Relaxed surfaces of ScFeO3 (Pnma)

Miller indices refer to the conventional cell with roughly a = 5.4 Å, b = 7.5 Å, c = 5.0 Å. A slab's termination, or an adsorbate's site, needn't be the most stable one. Unless it was free, the lattice is the bulk crystal's, which may come from another functional.

A (100) slab with H added as an adsorbate (8 Fe, 1 H, 24 O and 8 Sc atoms, net moment 1 μB), relaxed in r2SCAN with the first 12 atoms held:
41
Lattice="5.0241 0 0 0 7.5721 0 0 0 25.0196" pbc="T T F"
O 0.732 3.96 6.433
O 0.737 7.394 6.433
O 3.136 5.678 6.84
Sc 0.137 1.894 7.064
Fe 2.415 3.941 7.31
Fe 2.417 7.417 7.309
O 2.039 1.894 7.444
Sc 0.036 5.679 7.373
O 4.04 0.561 8.262
O 4.037 3.223 8.265
O 1.615 4.35 8.967
O 1.623 7.024 8.972
Sc 2.712 1.89 9.522
O 4.299 5.676 9.53
Fe 5.017 3.828 9.887
Fe 5.014 7.532 9.873
O 0.733 1.9 10.167
Sc 2.41 5.681 10.384
O 3.48 0.546 10.958
O 3.485 3.223 10.977
O 0.995 4.369 11.532
O 0.987 7.018 11.527
Sc 4.874 1.878 12.174
O 3.248 5.672 12.429
Fe 2.489 0.045 12.66
Fe 2.5 3.733 12.668
Sc 0.225 5.723 12.891
O 1.77 1.896 13.022
O 4.079 0.551 13.579
O 4.096 3.174 13.63
O 1.369 4.44 14.172
O 1.372 6.969 14.231
Sc 2.757 1.831 15.018
Fe 5.009 0.324 15.362
Fe 0.065 3.611 15.356
Sc 2.388 5.674 15.587
O 0.855 1.962 15.789
O 3.32 3.776 15.968
O 3.297 7.501 16.033
O 0.682 5.218 16.579
H 0.407 5.135 17.496

A (100) slab with H added as an adsorbate (8 Fe, 1 H, 24 O and 8 Sc atoms, net moment 1 μB), relaxed in r2SCAN with the first 12 atoms held:
41
Lattice="5.0241 0 0 0 7.5721 0 0 0 25.0196" pbc="T T F"
O 0.732 3.96 6.433
O 0.737 7.394 6.433
O 3.136 5.678 6.84
Sc 0.137 1.894 7.064
Fe 2.415 3.941 7.31
Fe 2.417 7.417 7.309
O 2.039 1.894 7.444
Sc 0.036 5.679 7.373
O 4.04 0.561 8.262
O 4.037 3.223 8.265
O 1.615 4.35 8.967
O 1.623 7.024 8.972
Sc 2.725 1.899 9.507
O 4.305 5.676 9.519
Fe 5.021 3.841 9.908
Fe 5.017 7.513 9.866
O 0.747 1.908 10.157
Sc 2.405 5.679 10.384
O 3.495 0.553 10.942
O 3.493 3.214 10.967
O 0.984 4.386 11.575
O 0.974 7.064 11.559
Sc 4.94 1.821 12.137
O 3.264 5.668 12.338
Fe 2.543 0.045 12.612
Fe 2.511 3.736 12.636
O 1.793 1.894 13.027
Sc 0.212 5.771 12.997
O 4.149 0.501 13.57
O 4.124 3.116 13.582
O 1.554 4.389 14.263
O 1.567 7.053 14.261
Sc 2.816 1.769 15.003
O 4.494 5.621 14.984
Fe 4.95 3.718 15.156
Fe 5.007 0.058 15.36
Sc 2.628 5.754 15.447
O 0.832 1.928 15.856
O 3.37 3.441 16.109
O 3.283 0.115 16.177
H 0.892 1.985 16.817

A (100) slab with H added as an adsorbate (8 Fe, 1 H, 24 O and 8 Sc atoms, net moment 1 μB), relaxed in r2SCAN with the first 12 atoms held:
41
Lattice="5.0241 0 0 0 7.5721 0 0 0 25.0196" pbc="T T F"
O 0.732 3.96 6.433
O 0.737 7.394 6.433
O 3.136 5.678 6.84
Sc 0.137 1.894 7.064
Fe 2.415 3.941 7.31
Fe 2.417 7.417 7.309
O 2.039 1.894 7.444
Sc 0.036 5.679 7.373
O 4.04 0.561 8.262
O 4.037 3.223 8.265
O 1.615 4.35 8.967
O 1.623 7.024 8.972
Sc 2.696 1.898 9.517
O 4.31 5.691 9.534
Fe 5.01 3.851 9.86
Fe 0.003 7.525 9.877
O 0.702 1.893 10.129
Sc 2.413 5.655 10.413
O 3.442 3.284 10.948
O 3.484 0.574 10.969
O 1.026 6.967 11.533
O 0.961 4.275 11.576
Sc 4.857 1.987 12.118
O 3.261 5.723 12.402
Fe 2.507 0.059 12.53
Fe 2.517 3.748 12.58
O 1.772 1.88 12.869
Sc 0.253 5.648 12.961
O 4.041 0.621 13.508
O 4.013 3.246 13.587
O 1.601 4.342 14.143
O 1.511 7.078 14.084
Sc 2.575 1.84 14.818
O 4.634 5.663 15.076
Fe 4.92 0.173 15.153
Fe 0.026 3.632 15.197
Sc 2.675 5.783 15.177
O 0.668 1.865 15.589
O 3.214 0.17 15.972
O 3.141 3.575 16.185
H 3.194 3.336 17.115

A (100) slab with H added as an adsorbate (8 Fe, 1 H, 24 O and 8 Sc atoms, net moment 1 μB), relaxed in r2SCAN with the first 12 atoms held:
41
Lattice="5.0241 0 0 0 7.5721 0 0 0 25.0196" pbc="T T F"
O 0.732 3.96 6.433
O 0.737 7.394 6.433
O 3.136 5.678 6.84
Sc 0.137 1.894 7.064
Fe 2.415 3.941 7.31
Fe 2.417 7.417 7.309
O 2.039 1.894 7.444
Sc 0.036 5.679 7.373
O 4.04 0.561 8.262
O 4.037 3.223 8.265
O 1.615 4.35 8.967
O 1.623 7.024 8.972
Sc 2.72 1.915 9.499
O 4.296 5.68 9.511
Fe 5.022 3.852 9.923
Fe 5.022 7.519 9.864
O 0.745 1.915 10.158
Sc 2.402 5.666 10.379
O 3.5 0.576 10.924
O 3.486 3.233 10.975
O 0.977 7.047 11.542
O 0.956 4.394 11.609
Sc 4.912 1.839 12.144
O 3.267 5.669 12.334
Fe 2.544 0.049 12.551
Fe 2.504 3.757 12.642
O 1.787 1.902 12.956
Sc 0.184 5.833 13.057
O 4.167 0.43 13.531
O 4.065 3.088 13.646
O 1.584 7.136 14.25
O 1.592 4.413 14.284
Sc 2.635 1.675 14.961
Fe 0.042 3.616 15.14
O 4.506 5.578 15.06
Fe 5 0.241 15.41
Sc 2.631 5.892 15.441
O 0.78 1.965 15.731
O 3.252 0.153 16.201
O 3.328 3.397 16.245
H 3.466 3.052 17.134

A (100) slab (8 Fe, 24 O and 8 Sc atoms), relaxed in r2SCAN with the first 12 atoms held:
40
Lattice="5.0241 0 0 0 7.5721 0 0 0 25.0196" pbc="T T F"
O 0.732 3.96 6.433
O 0.737 7.394 6.433
O 3.136 5.678 6.84
Sc 0.137 1.894 7.064
Fe 2.415 3.941 7.31
Fe 2.417 7.417 7.309
O 2.039 1.894 7.444
Sc 0.036 5.679 7.373
O 4.04 0.561 8.262
O 4.037 3.223 8.265
O 1.615 4.35 8.967
O 1.623 7.024 8.972
Sc 2.719 1.89 9.504
O 4.296 5.681 9.516
Fe 5.016 3.849 9.885
Fe 5.017 7.511 9.885
O 0.745 1.896 10.154
Sc 2.405 5.682 10.397
O 3.489 0.562 10.953
O 3.487 3.225 10.951
O 0.977 4.349 11.563
O 0.976 7.013 11.564
Sc 4.917 1.894 12.119
O 3.257 5.68 12.362
Fe 2.505 0.063 12.631
Fe 2.506 3.725 12.629
O 1.784 1.894 12.998
Sc 0.208 5.679 13.011
O 4.13 0.56 13.549
O 4.132 3.231 13.546
O 1.527 4.349 14.249
O 1.526 7.01 14.25
Sc 2.553 1.893 15.139
O 4.554 5.679 15.071
Fe 4.932 0.156 15.208
Fe 4.932 3.63 15.206
Sc 2.651 5.679 15.449
O 0.629 1.893 15.673
O 3.247 0.176 16.082
O 3.248 3.608 16.081
